Relaxed structures from a DFT study of interstitial Ni inside the layer in free-standing monolayer 2H-MoTe2

They can include metastable forms and reference structures, such as a clean host or a free molecule. Learned potentials proposed many of the starting structures, and made any amorphous part.

A slab (Mo36NiTe72, charge -2), relaxed in HSE06:
109
Lattice="21.0747 0 0 -10.5374 18.2512 0 0 0 20" pbc="T T F"
Te -1.753 5.247 8.114
Te 5.105 17.143 8.11
Te -8.628 17.153 8.116
Te 3.545 2.011 8.244
Te 0.081 2.076 8.17
Te 17.467 2.07 8.166
Te 1.758 5.11 8.243
Te 6.977 14.177 8.25
Te 8.769 17.138 8.167
Te 7.037 2.027 8.263
Te 10.521 2.024 8.265
Te 14.008 1.994 8.252
Te 5.27 5.071 8.274
Te 8.785 5.072 8.277
Te 12.302 5.067 8.275
Te 15.819 5.118 8.255
Te 3.517 8.125 8.262
Te 7.029 8.114 8.276
Te 10.541 8.113 8.279
Te 14.049 8.127 8.264
Te -3.516 8.175 8.255
Te 0.007 8.165 8.262
Te 5.257 11.142 8.264
Te 12.305 11.146 8.264
Te -5.259 11.161 8.268
Te -1.758 11.176 8.259
Te 1.743 11.157 8.264
Te 8.783 11.161 8.273
Te -6.975 14.162 8.255
Te -3.496 14.186 8.259
Te -0.026 14.182 8.258
Te 3.456 14.157 8.258
Te 10.582 14.184 8.253
Te -5.221 17.219 8.262
Te -1.761 17.226 8.265
Te 1.694 17.208 8.259
Ni 19.302 1.011 9.34
Mo 5.281 3.027 10.044
Mo 12.273 3.024 10.046
Mo 1.8 3.07 10
Mo 15.745 3.072 10.004
Mo -1.77 3.365 9.955
Mo -0.031 6.125 10.02
Mo 3.505 6.104 10.044
Mo 14.058 6.111 10.046
Mo -3.449 6.153 10.023
Mo -1.759 9.171 10.049
Mo 7.001 12.16 10.044
Mo 10.562 12.163 10.045
Mo 8.776 15.149 10.002
Mo -8.697 15.229 10.022
Mo -5.234 15.187 10.049
Mo 1.708 15.182 10.049
Mo 5.185 15.224 10.022
Mo -10.27 18.083 9.953
Mo 6.729 18.08 9.958
Mo -7.007 18.204 10.02
Mo 3.483 18.167 10.023
Mo 7.045 0.002 10.053
Mo 8.778 3.04 10.059
Mo 7.028 6.086 10.058
Mo 10.543 6.082 10.059
Mo -5.275 9.146 10.055
Mo 1.768 9.144 10.053
Mo 5.266 9.125 10.058
Mo 8.783 9.131 10.058
Mo 12.301 9.131 10.059
Mo 3.495 12.145 10.053
Mo -7.012 12.154 10.055
Mo -3.503 12.175 10.059
Mo -0.013 12.171 10.058
Mo -1.761 15.198 10.058
Mo -0.028 18.248 10.054
Te -0.048 2.004 11.634
Te 17.589 1.998 11.646
Te 8.767 17.278 11.646
Te 3.494 2.012 11.802
Te 7.022 2.027 11.844
Te 10.534 2.025 11.844
Te 14.057 1.994 11.8
Te 1.733 5.066 11.803
Te 5.255 5.063 11.825
Te 8.784 5.071 11.843
Te 12.315 5.059 11.828
Te 15.844 5.075 11.797
Te -3.509 8.143 11.832
Te 0.002 8.132 11.82
Te 3.51 8.112 11.843
Te 7.027 8.115 11.842
Te 10.541 8.114 11.841
Te 14.055 8.115 11.845
Te -5.262 11.159 11.846
Te 1.747 11.154 11.847
Te 5.264 11.154 11.842
Te 8.782 11.177 11.827
Te 12.297 11.159 11.845
Te -7 14.184 11.831
Te 3.482 14.178 11.826
Te 7.001 14.219 11.799
Te 10.556 14.226 11.796
Te -5.253 17.231 11.822
Te -1.762 17.23 11.847
Te 1.725 17.218 11.828
Te -1.751 5.163 11.884
Te -1.757 11.166 11.853
Te -3.505 14.191 11.853
Te -0.017 14.186 11.853
Te -8.702 17.197 11.882
Te 5.176 17.183 11.89

A slab (Mo36NiTe72, charge +1, net moment 1 μB), relaxed in HSE06:
109
Lattice="21.0747 0 0 -10.5374 18.2512 0 0 0 20" pbc="T T F"
Te -1.756 5.224 8.105
Te -8.648 17.161 8.105
Te 5.135 17.16 8.105
Te 3.548 2.016 8.226
Te 7.042 2.031 8.24
Te 10.521 2.031 8.24
Te 14.014 2.016 8.226
Te 0.067 2.066 8.186
Te 17.496 2.067 8.185
Te 1.764 5.107 8.226
Te 8.781 5.075 8.249
Te 15.799 5.107 8.226
Te 3.524 8.125 8.24
Te 7.029 8.109 8.249
Te 10.534 8.109 8.249
Te 14.039 8.125 8.24
Te 5.263 11.138 8.24
Te 12.3 11.138 8.24
Te -5.264 11.156 8.244
Te -1.756 11.166 8.243
Te 1.751 11.156 8.244
Te -3.502 14.189 8.243
Te -0.011 14.189 8.243
Te 6.997 14.171 8.226
Te 10.566 14.171 8.226
Te -1.756 17.232 8.244
Te 8.782 17.16 8.186
Te 5.273 5.072 8.257
Te 12.29 5.072 8.257
Te -3.525 8.147 8.251
Te 0.013 8.147 8.251
Te 8.781 11.149 8.256
Te -7.001 14.167 8.25
Te 3.489 14.167 8.25
Te -5.232 17.231 8.251
Te 1.72 17.231 8.251
Ni 19.318 1.014 9.534
Mo 7.046 0.011 10.037
Mo 10.516 0.011 10.037
Mo 5.281 3.022 10.03
Mo 8.781 3.049 10.04
Mo 12.282 3.022 10.03
Mo 1.815 3.075 9.998
Mo 15.749 3.075 9.998
Mo -1.756 3.362 9.967
Mo -3.482 6.087 10.014
Mo -0.03 6.087 10.014
Mo 3.501 6.104 10.03
Mo 7.03 6.087 10.04
Mo 10.533 6.087 10.04
Mo 14.062 6.104 10.03
Mo -1.756 9.147 10.033
Mo 1.777 9.138 10.037
Mo 5.275 9.123 10.04
Mo 8.781 9.12 10.04
Mo 12.288 9.122 10.04
Mo 15.786 9.138 10.037
Mo 3.512 12.144 10.037
Mo 14.051 12.144 10.036
Mo -3.51 12.169 10.039
Mo -0.003 12.169 10.039
Mo 7.002 12.167 10.03
Mo 10.561 12.168 10.03
Mo 8.781 15.143 9.998
Mo -8.763 15.234 10.014
Mo -5.25 15.199 10.033
Mo -1.756 15.206 10.039
Mo 1.738 15.199 10.033
Mo 5.251 15.234 10.014
Mo -10.261 18.091 9.967
Mo 6.748 18.091 9.967
Mo -7.037 18.224 10.014
Mo 3.525 18.224 10.014
Te -0.018 2.018 11.658
Te 17.581 2.017 11.659
Te 8.781 17.258 11.659
Te 3.511 2.018 11.805
Te 7.032 2.032 11.833
Te 10.531 2.032 11.833
Te 14.051 2.018 11.805
Te 1.747 5.074 11.805
Te 5.263 5.066 11.812
Te 8.781 5.074 11.832
Te 12.3 5.066 11.812
Te 15.816 5.074 11.805
Te -3.521 8.124 11.807
Te 0.008 8.124 11.807
Te 3.519 8.116 11.833
Te 7.029 8.11 11.832
Te 10.534 8.11 11.832
Te 14.043 8.116 11.833
Te 5.269 11.146 11.833
Te 12.294 11.146 11.833
Te -5.266 11.155 11.832
Te -1.756 11.159 11.832
Te 1.754 11.155 11.832
Te 8.781 11.161 11.811
Te -7.018 14.182 11.807
Te -3.508 14.193 11.832
Te -0.005 14.193 11.832
Te 3.506 14.182 11.807
Te 7.017 14.202 11.805
Te 10.546 14.202 11.805
Te -5.254 17.239 11.807
Te -1.756 17.234 11.832
Te 1.742 17.239 11.807
Te -1.756 5.16 11.895
Te -8.703 17.192 11.895
Te 5.191 17.192 11.895

A slab (Mo36NiTe72), relaxed in HSE06:
109
Lattice="21.0747 0 0 -10.5374 18.2512 0 0 0 20" pbc="T T F"
Te 0.113 2.095 8.134
Te 17.45 2.094 8.134
Te -1.756 5.225 8.135
Te 8.781 17.108 8.134
Te -8.647 17.161 8.136
Te 5.135 17.161 8.136
Te 3.559 2.017 8.235
Te 14.004 2.018 8.235
Te 1.77 5.117 8.235
Te 15.793 5.117 8.235
Te 6.992 14.162 8.236
Te 10.571 14.162 8.236
Te 7.043 2.029 8.26
Te 10.52 2.029 8.259
Te 5.274 5.074 8.271
Te 8.781 5.074 8.269
Te 12.288 5.074 8.27
Te 3.522 8.128 8.259
Te 7.028 8.112 8.27
Te 10.535 8.112 8.27
Te 14.041 8.128 8.259
Te -3.523 8.155 8.259
Te 0.011 8.155 8.259
Te 5.26 11.14 8.26
Te 8.781 11.149 8.271
Te 12.303 11.14 8.26
Te -5.263 11.159 8.262
Te -1.756 11.169 8.261
Te 1.75 11.159 8.262
Te -6.994 14.167 8.26
Te -3.5 14.19 8.262
Te -0.012 14.19 8.262
Te 3.482 14.167 8.26
Te -5.227 17.227 8.261
Te -1.756 17.231 8.263
Te 1.715 17.227 8.26
Ni 19.318 1.015 9.32
Mo -1.756 3.296 9.943
Mo -10.319 18.126 9.944
Mo 6.806 18.126 9.944
Mo 5.284 3.027 10.044
Mo 12.279 3.027 10.044
Mo 1.815 3.077 9.995
Mo 15.749 3.076 9.995
Mo -3.491 6.106 10.02
Mo -0.02 6.105 10.02
Mo 3.506 6.106 10.043
Mo 14.056 6.106 10.043
Mo -1.756 9.149 10.047
Mo 7.004 12.164 10.044
Mo 10.558 12.164 10.045
Mo 8.781 15.145 9.996
Mo -8.753 15.219 10.022
Mo -5.249 15.199 10.049
Mo 1.737 15.199 10.048
Mo 5.24 15.218 10.022
Mo -7.018 18.225 10.021
Mo 3.506 18.225 10.021
Mo 7.044 0.007 10.053
Mo 10.519 0.006 10.053
Mo 8.781 3.046 10.057
Mo 7.028 6.087 10.057
Mo 10.535 6.087 10.056
Mo 1.77 9.14 10.052
Mo 5.271 9.126 10.057
Mo 8.781 9.123 10.057
Mo 12.292 9.126 10.057
Mo 15.793 9.14 10.052
Mo -3.509 12.171 10.057
Mo -0.003 12.171 10.057
Mo 3.508 12.15 10.053
Mo 14.055 12.15 10.053
Mo -1.756 15.207 10.057
Te -0.018 2.018 11.656
Te 17.581 2.018 11.657
Te 8.781 17.26 11.658
Te 3.504 2.022 11.809
Te 7.028 2.03 11.846
Te 10.535 2.03 11.846
Te 14.059 2.021 11.809
Te 1.745 5.068 11.809
Te 5.26 5.066 11.827
Te 8.781 5.073 11.846
Te 12.303 5.066 11.827
Te 15.818 5.067 11.808
Te -3.516 8.121 11.823
Te 0.005 8.121 11.823
Te 3.515 8.115 11.846
Te 7.027 8.112 11.846
Te 10.536 8.112 11.847
Te 14.048 8.115 11.846
Te -5.265 11.156 11.848
Te -1.756 11.159 11.847
Te 1.753 11.156 11.847
Te 5.268 11.152 11.846
Te 8.781 11.165 11.828
Te 12.295 11.152 11.847
Te -7.019 14.189 11.824
Te -3.509 14.195 11.848
Te -0.003 14.194 11.848
Te 3.507 14.189 11.824
Te 7.022 14.209 11.81
Te 10.54 14.209 11.81
Te -5.259 17.238 11.824
Te -1.756 17.235 11.848
Te 1.747 17.238 11.824
Te -1.756 5.132 11.864
Te -8.729 17.209 11.866
Te 5.216 17.209 11.866

A slab (Mo36NiTe72, charge -2), relaxed in HSE06:
109
Lattice="21.0747 0 0 -10.5374 18.2512 0 0 0 20" pbc="T T F"
Te -1.758 5.261 8.123
Te -8.636 17.149 8.11
Te 5.13 17.156 8.105
Te 0.06 2.108 8.179
Te 17.507 2.121 8.18
Te 6.996 14.17 8.232
Te 10.562 14.168 8.238
Te 8.796 17.134 8.171
Te -5.212 17.204 8.245
Te 1.706 17.21 8.247
Te 3.536 1.983 8.265
Te 7.034 2.016 8.262
Te 10.527 2.016 8.26
Te 14.024 1.991 8.258
Te 1.744 5.116 8.258
Te 5.26 5.06 8.266
Te 8.779 5.063 8.28
Te 12.297 5.06 8.271
Te 15.806 5.112 8.254
Te 3.516 8.125 8.269
Te 7.023 8.105 8.275
Te 10.535 8.105 8.274
Te 14.041 8.124 8.271
Te -3.522 8.171 8.27
Te 0.006 8.178 8.261
Te 5.261 11.141 8.259
Te 12.298 11.139 8.263
Te -5.265 11.161 8.264
Te -1.758 11.178 8.264
Te 1.75 11.164 8.263
Te 8.778 11.15 8.283
Te -6.997 14.167 8.276
Te -3.497 14.181 8.257
Te -0.015 14.183 8.254
Te 3.485 14.17 8.271
Te -1.755 17.218 8.265
Ni 19.318 1.006 9.355
Mo 5.286 3.025 10.041
Mo 12.278 3.019 10.043
Mo 1.781 3.068 10.005
Mo 15.77 3.07 10.006
Mo -1.74 3.376 9.963
Mo -3.474 6.135 10.031
Mo 3.514 6.101 10.044
Mo 14.047 6.1 10.047
Mo -0.055 6.155 10.03
Mo 6.994 12.173 10.046
Mo 10.562 12.168 10.048
Mo 8.776 15.131 10.001
Mo -8.769 15.225 10.021
Mo -5.225 15.197 10.048
Mo 1.716 15.197 10.045
Mo 5.255 15.23 10.017
Mo -10.221 18.144 9.96
Mo -6.992 18.136 10.023
Mo 6.72 18.134 9.959
Mo -3.496 18.236 10.05
Mo -0.016 18.24 10.049
Mo 3.491 18.154 10.02
Mo 8.782 3.024 10.054
Mo 7.012 6.076 10.056
Mo 10.543 6.079 10.058
Mo 5.272 9.131 10.058
Mo 8.78 9.114 10.059
Mo 12.285 9.127 10.061
Mo -5.284 9.153 10.058
Mo -1.754 9.174 10.054
Mo 1.765 9.155 10.055
Mo 3.508 12.144 10.052
Mo 14.053 12.14 10.055
Mo -3.512 12.174 10.059
Mo -0.003 12.178 10.057
Mo -1.754 15.189 10.055
Te 8.787 17.31 11.606
Te -0.027 2.035 11.676
Te 17.607 2.033 11.658
Te 3.497 1.983 11.782
Te 7.021 2.016 11.837
Te 10.539 2.015 11.84
Te 14.065 1.988 11.792
Te 12.307 5.05 11.829
Te 1.726 5.075 11.795
Te 5.248 5.051 11.83
Te 8.778 5.059 11.834
Te 15.827 5.067 11.804
Te -3.517 8.142 11.828
Te 0.003 8.149 11.834
Te 3.511 8.112 11.838
Te 7.021 8.103 11.843
Te 10.535 8.103 11.846
Te 14.046 8.111 11.843
Te 1.755 11.165 11.848
Te 5.266 11.154 11.848
Te 8.777 11.166 11.821
Te 12.291 11.152 11.85
Te -7.02 14.19 11.808
Te 3.509 14.193 11.805
Te 7.022 14.218 11.817
Te 10.533 14.216 11.815
Te -5.239 17.215 11.837
Te -1.754 17.223 11.839
Te 1.734 17.22 11.829
Te -1.759 5.18 11.895
Te -5.268 11.162 11.852
Te -1.756 11.173 11.85
Te -3.503 14.189 11.852
Te -0.005 14.191 11.851
Te -8.708 17.187 11.892
Te 5.201 17.194 11.892

A slab (Mo36NiTe72, charge +2), relaxed in rev-vdW-DF2:
109
Lattice="21.2289 0 0 -10.6145 18.3848 0 0 0 20" pbc="T T F"
Te -1.768 5.249 8.058
Te -8.722 17.293 8.058
Te 5.186 17.293 8.059
Te 3.562 2.031 8.195
Te 14.131 2.031 8.196
Te 0.026 2.058 8.207
Te 7.09 2.05 8.195
Te 10.603 2.05 8.194
Te 17.668 2.057 8.206
Te 1.771 5.134 8.195
Te 5.312 5.11 8.21
Te 8.846 5.113 8.201
Te 12.38 5.11 8.21
Te 15.922 5.133 8.194
Te -3.552 8.197 8.213
Te 0.015 8.197 8.212
Te 3.552 8.179 8.195
Te 7.082 8.169 8.202
Te 10.61 8.168 8.2
Te 14.141 8.179 8.195
Te -5.304 11.237 8.197
Te -1.768 11.244 8.198
Te 1.767 11.237 8.199
Te 5.308 11.221 8.194
Te 8.846 11.231 8.211
Te 12.384 11.221 8.196
Te -7.061 14.275 8.213
Te -3.53 14.295 8.199
Te -0.007 14.295 8.197
Te 3.524 14.274 8.213
Te 7.055 14.287 8.196
Te 10.637 14.286 8.194
Te 8.846 17.336 8.206
Te -5.277 17.364 8.212
Te -1.768 17.361 8.198
Te 1.74 17.363 8.213
Ni 19.461 1.023 9.762
Mo 7.097 0.016 10.015
Mo 10.595 0.017 10.015
Mo 5.316 3.05 10.013
Mo 12.375 3.049 10.013
Mo 1.81 3.087 9.999
Mo 8.847 3.074 10.018
Mo 15.886 3.088 9.998
Mo -1.769 3.43 9.988
Mo -3.499 6.115 10.005
Mo -0.038 6.116 10.005
Mo 3.53 6.143 10.013
Mo 7.081 6.131 10.018
Mo 10.611 6.133 10.018
Mo 14.163 6.142 10.013
Mo -1.768 9.209 10.014
Mo 1.793 9.202 10.015
Mo 5.316 9.189 10.018
Mo 8.847 9.187 10.018
Mo 12.375 9.187 10.017
Mo 15.898 9.204 10.015
Mo 3.543 12.231 10.015
Mo 14.151 12.231 10.015
Mo -3.538 12.257 10.016
Mo 0 12.259 10.016
Mo 7.059 12.257 10.013
Mo 10.632 12.259 10.013
Mo -5.292 15.314 10.014
Mo -1.767 15.319 10.016
Mo 1.754 15.312 10.014
Mo 8.848 15.278 9.999
Mo -8.838 15.361 10.005
Mo 5.299 15.362 10.005
Mo -10.297 18.202 9.987
Mo 6.762 18.204 9.987
Mo -7.106 18.358 10.005
Mo 3.569 18.357 10.005
Te -0.014 2.035 11.706
Te 17.707 2.035 11.708
Te 8.846 17.382 11.708
Te 3.545 2.031 11.818
Te 14.148 2.031 11.817
Te 7.086 2.05 11.836
Te 10.607 2.05 11.837
Te 1.763 5.119 11.818
Te 5.307 5.107 11.82
Te 8.846 5.113 11.834
Te 12.385 5.107 11.819
Te 15.93 5.119 11.818
Te -3.549 8.188 11.811
Te 0.013 8.188 11.812
Te 3.549 8.175 11.836
Te 7.082 8.169 11.834
Te 10.611 8.169 11.836
Te 14.143 8.175 11.836
Te -5.305 11.237 11.835
Te -1.769 11.241 11.833
Te 1.768 11.237 11.833
Te 5.31 11.225 11.837
Te 8.846 11.236 11.82
Te 12.382 11.225 11.836
Te -7.068 14.281 11.811
Te -3.533 14.297 11.833
Te -0.004 14.297 11.834
Te 3.531 14.281 11.811
Te 7.064 14.301 11.817
Te 10.629 14.301 11.819
Te -5.287 17.366 11.812
Te -1.768 17.362 11.833
Te 1.75 17.366 11.811
Te -1.768 5.222 11.942
Te -8.745 17.307 11.942
Te 5.209 17.307 11.942

A slab (Mo36NiTe72, charge +1, net moment 1 μB), relaxed in rev-vdW-DF2:
109
Lattice="21.2289 0 0 -10.6145 18.3848 0 0 0 20" pbc="T T F"
Te -1.769 5.253 8.084
Te -8.719 17.289 8.083
Te 5.181 17.289 8.083
Te 3.571 2.03 8.201
Te 7.091 2.046 8.213
Te 10.6 2.046 8.213
Te 14.12 2.03 8.202
Te 0.066 2.081 8.154
Te 17.625 2.08 8.155
Te 1.775 5.141 8.202
Te 5.312 5.109 8.226
Te 8.846 5.11 8.222
Te 12.38 5.109 8.227
Te 15.916 5.141 8.201
Te -3.55 8.204 8.223
Te 0.013 8.204 8.222
Te 3.549 8.181 8.214
Te 7.08 8.168 8.222
Te 10.611 8.168 8.221
Te 14.142 8.181 8.214
Te -5.302 11.237 8.216
Te -1.769 11.246 8.216
Te 1.765 11.237 8.217
Te 5.303 11.22 8.213
Te 8.846 11.23 8.227
Te 12.388 11.22 8.214
Te -7.053 14.271 8.223
Te -3.528 14.293 8.216
Te -0.01 14.293 8.215
Te 3.515 14.271 8.223
Te 7.049 14.276 8.202
Te 10.642 14.276 8.2
Te 8.845 17.286 8.154
Te -5.272 17.357 8.222
Te -1.769 17.358 8.217
Te 1.734 17.357 8.223
Ni 19.46 1.021 9.535
Mo 7.095 0.011 10.031
Mo 10.595 0.011 10.031
Mo 5.318 3.049 10.026
Mo 12.373 3.048 10.026
Mo 1.816 3.091 9.995
Mo 8.846 3.069 10.035
Mo 15.875 3.092 9.995
Mo -1.768 3.377 9.97
Mo -3.506 6.131 10.012
Mo -0.032 6.132 10.011
Mo 3.531 6.145 10.026
Mo 7.08 6.129 10.035
Mo 10.612 6.13 10.035
Mo 14.161 6.145 10.026
Mo -1.768 9.212 10.029
Mo 1.788 9.203 10.031
Mo 5.312 9.19 10.035
Mo 8.847 9.187 10.035
Mo 12.378 9.189 10.035
Mo 15.903 9.204 10.032
Mo 3.539 12.233 10.031
Mo 14.154 12.232 10.031
Mo -3.536 12.257 10.034
Mo -0.002 12.258 10.034
Mo 7.057 12.253 10.026
Mo 10.634 12.255 10.026
Mo -8.828 15.346 10.011
Mo -5.289 15.311 10.028
Mo -1.768 15.317 10.034
Mo 1.751 15.31 10.028
Mo 5.288 15.346 10.011
Mo 8.847 15.265 9.995
Mo -10.342 18.228 9.97
Mo 6.805 18.227 9.969
Mo -7.089 18.354 10.011
Mo 3.552 18.355 10.011
Te -0.014 2.033 11.692
Te 17.707 2.033 11.691
Te 8.846 17.38 11.691
Te 3.536 2.032 11.822
Te 7.082 2.046 11.85
Te 14.155 2.032 11.823
Te 1.759 5.11 11.822
Te 5.302 5.103 11.833
Te 8.846 5.11 11.849
Te 12.389 5.103 11.833
Te 15.932 5.11 11.824
Te -3.546 8.184 11.826
Te 0.009 8.184 11.827
Te 3.545 8.173 11.85
Te 7.08 8.169 11.849
Te 10.612 8.169 11.85
Te -1.769 11.24 11.849
Te 1.767 11.236 11.849
Te 8.846 11.241 11.832
Te 12.383 11.228 11.85
Te -7.069 14.285 11.825
Te -3.533 14.296 11.849
Te -0.004 14.296 11.85
Te 3.531 14.285 11.826
Te 7.069 14.306 11.822
Te 10.623 14.306 11.824
Te -5.292 17.364 11.826
Te -1.769 17.36 11.849
Te 1.754 17.363 11.826
Te 10.61 2.046 11.851
Te -1.768 5.197 11.917
Te 14.147 8.173 11.85
Te -5.305 11.236 11.85
Te 5.309 11.228 11.851
Te -8.766 17.317 11.917
Te 5.229 17.317 11.917

A slab (Mo36NiTe72), relaxed in rev-vdW-DF2:
109
Lattice="21.2289 0 0 -10.6145 18.3848 0 0 0 20" pbc="T T F"
Te 0.113 2.109 8.105
Te 17.577 2.109 8.108
Te -1.77 5.253 8.116
Te 8.844 17.232 8.107
Te -8.719 17.29 8.116
Te 5.181 17.291 8.117
Te 3.584 2.03 8.217
Te 7.093 2.043 8.243
Te 10.598 2.043 8.244
Te 14.106 2.032 8.218
Te 1.781 5.153 8.217
Te 15.908 5.153 8.218
Te -3.548 8.213 8.242
Te 0.01 8.212 8.241
Te 3.547 8.185 8.243
Te 14.143 8.185 8.244
Te -5.301 11.239 8.247
Te -1.769 11.25 8.245
Te 1.763 11.239 8.247
Te 5.3 11.22 8.243
Te 12.391 11.22 8.244
Te -7.046 14.27 8.242
Te -3.526 14.292 8.245
Te -0.012 14.292 8.245
Te 3.508 14.27 8.242
Te 7.043 14.265 8.218
Te 10.648 14.265 8.217
Te -5.266 17.352 8.241
Te -1.768 17.356 8.247
Te 1.729 17.352 8.243
Te 5.313 5.11 8.252
Te 8.845 5.109 8.256
Te 12.377 5.111 8.253
Te 7.078 8.17 8.256
Te 10.612 8.17 8.256
Te 8.845 11.228 8.254
Ni 19.46 1.022 9.314
Mo -1.77 3.312 9.948
Mo -10.4 18.261 9.949
Mo 6.862 18.261 9.949
Mo 1.821 3.094 9.997
Mo 5.321 3.051 10.049
Mo 15.869 3.095 9.999
Mo -3.515 6.147 10.025
Mo -0.024 6.147 10.024
Mo 3.534 6.146 10.049
Mo -8.819 15.332 10.025
Mo 5.28 15.333 10.026
Mo 8.846 15.26 9.999
Mo -7.072 18.355 10.024
Mo 3.535 18.356 10.026
Mo 7.093 0.005 10.059
Mo 10.599 0.006 10.059
Mo 8.846 3.065 10.065
Mo 12.37 3.052 10.05
Mo 7.078 6.129 10.064
Mo 10.612 6.13 10.065
Mo 14.156 6.147 10.05
Mo -1.769 9.214 10.053
Mo 1.782 9.204 10.058
Mo 5.308 9.192 10.065
Mo 8.845 9.189 10.065
Mo 12.382 9.192 10.065
Mo 15.909 9.204 10.059
Mo 3.535 12.239 10.059
Mo 14.156 12.239 10.059
Mo -3.535 12.258 10.063
Mo -0.003 12.259 10.063
Mo 7.058 12.251 10.05
Mo 10.633 12.252 10.05
Mo -5.289 15.311 10.053
Mo -1.769 15.316 10.064
Mo 1.751 15.31 10.054
Te -0.018 2.032 11.692
Te 17.708 2.033 11.695
Te 8.846 17.384 11.693
Te 3.526 2.034 11.834
Te 14.165 2.035 11.836
Te 1.755 5.1 11.833
Te 15.935 5.102 11.835
Te 7.075 14.314 11.835
Te 10.616 14.314 11.836
Te 7.077 2.043 11.875
Te 10.614 2.044 11.876
Te 5.297 5.101 11.858
Te 8.845 5.108 11.876
Te 12.393 5.102 11.859
Te -1.769 5.165 11.893
Te -3.541 8.178 11.851
Te 0.004 8.177 11.851
Te 3.539 8.171 11.874
Te 7.077 8.17 11.876
Te 10.613 8.17 11.877
Te 14.151 8.172 11.875
Te -5.305 11.237 11.876
Te -1.769 11.238 11.876
Te 1.767 11.236 11.875
Te 5.308 11.234 11.875
Te 8.845 11.246 11.859
Te 12.383 11.234 11.875
Te -7.073 14.293 11.851
Te -3.535 14.298 11.876
Te -0.002 14.298 11.877
Te 3.535 14.293 11.852
Te -8.795 17.334 11.894
Te 5.258 17.335 11.895
Te -5.3 17.364 11.851
Te -1.769 17.361 11.876
Te 1.762 17.363 11.852

A slab (Mo36NiTe72, charge -1, net moment 1 μB), relaxed in rev-vdW-DF2:
109
Lattice="21.2289 0 0 -10.6145 18.3848 0 0 0 20" pbc="T T F"
Te 0.094 2.108 8.117
Te 17.601 2.117 8.118
Te -1.769 5.263 8.104
Te 8.855 17.245 8.12
Te -8.714 17.287 8.101
Te 5.181 17.289 8.096
Te 3.574 2.019 8.223
Te 7.089 2.038 8.239
Te 10.602 2.039 8.236
Te 14.116 2.023 8.216
Te 1.77 5.149 8.224
Te 5.307 5.105 8.242
Te 12.382 5.106 8.244
Te 15.916 5.149 8.22
Te -3.546 8.216 8.24
Te 0.008 8.22 8.236
Te 3.544 8.183 8.24
Te 10.613 8.169 8.249
Te 14.145 8.183 8.239
Te -5.302 11.24 8.24
Te 1.763 11.242 8.238
Te 5.3 11.223 8.236
Te 8.845 11.23 8.248
Te 12.39 11.221 8.238
Te -1.769 11.253 8.237
Te -7.046 14.272 8.241
Te -3.524 14.291 8.235
Te -0.012 14.291 8.233
Te 3.509 14.272 8.236
Te 7.045 14.271 8.212
Te 10.646 14.27 8.215
Te -5.262 17.345 8.231
Te 1.728 17.348 8.23
Te -1.768 17.352 8.236
Te 8.845 5.107 8.251
Te 7.077 8.168 8.25
Ni 19.458 1.018 9.326
Mo 12.373 3.049 10.04
Mo 1.811 3.088 9.999
Mo 5.32 3.054 10.041
Mo 15.874 3.09 9.996
Mo -1.758 3.347 9.954
Mo 3.539 6.144 10.043
Mo 14.153 6.144 10.043
Mo -3.505 6.154 10.023
Mo -0.042 6.166 10.023
Mo -1.767 9.225 10.048
Mo 3.533 12.24 10.049
Mo 7.057 12.255 10.042
Mo 10.632 12.252 10.044
Mo -8.82 15.336 10.02
Mo -5.279 15.309 10.046
Mo 1.745 15.309 10.043
Mo 5.279 15.338 10.016
Mo 8.844 15.258 9.996
Mo -10.36 18.264 9.953
Mo -7.065 18.323 10.021
Mo 3.534 18.335 10.016
Mo 6.83 18.256 9.95
Mo -3.518 18.38 10.049
Mo -0.018 18.382 10.047
Mo 8.847 3.059 10.055
Mo 7.071 6.125 10.056
Mo 10.617 6.127 10.056
Mo 1.78 9.212 10.052
Mo 5.308 9.195 10.056
Mo 8.846 9.19 10.056
Mo 12.382 9.192 10.057
Mo 15.908 9.209 10.052
Mo 14.157 12.237 10.051
Mo -3.535 12.26 10.055
Mo -0.003 12.262 10.054
Mo -1.767 15.314 10.053
Te -0.019 2.037 11.698
Te 17.72 2.035 11.684
Te 8.849 17.403 11.67
Te 3.526 2.021 11.821
Te 14.167 2.024 11.823
Te 1.748 5.104 11.822
Te 15.939 5.099 11.825
Te -3.541 8.185 11.843
Te 0.004 8.19 11.848
Te 8.844 11.247 11.849
Te -7.07 14.293 11.838
Te 3.533 14.295 11.837
Te 7.073 14.318 11.829
Te 10.615 14.317 11.829
Te -5.29 17.356 11.847
Te 1.759 17.359 11.841
Te 7.076 2.039 11.861
Te 10.616 2.038 11.861
Te 5.294 5.096 11.853
Te 8.845 5.105 11.861
Te 12.395 5.096 11.85
Te -1.77 5.182 11.904
Te 3.537 8.171 11.863
Te 7.076 8.168 11.864
Te 10.614 8.168 11.866
Te 14.152 8.17 11.865
Te -5.304 11.239 11.868
Te -1.768 11.245 11.868
Te 1.767 11.242 11.867
Te 5.306 11.236 11.865
Te 12.383 11.234 11.867
Te -3.531 14.297 11.868
Te -0.003 14.298 11.867
Te -8.785 17.326 11.902
Te 5.251 17.329 11.898
Te -1.766 17.356 11.865
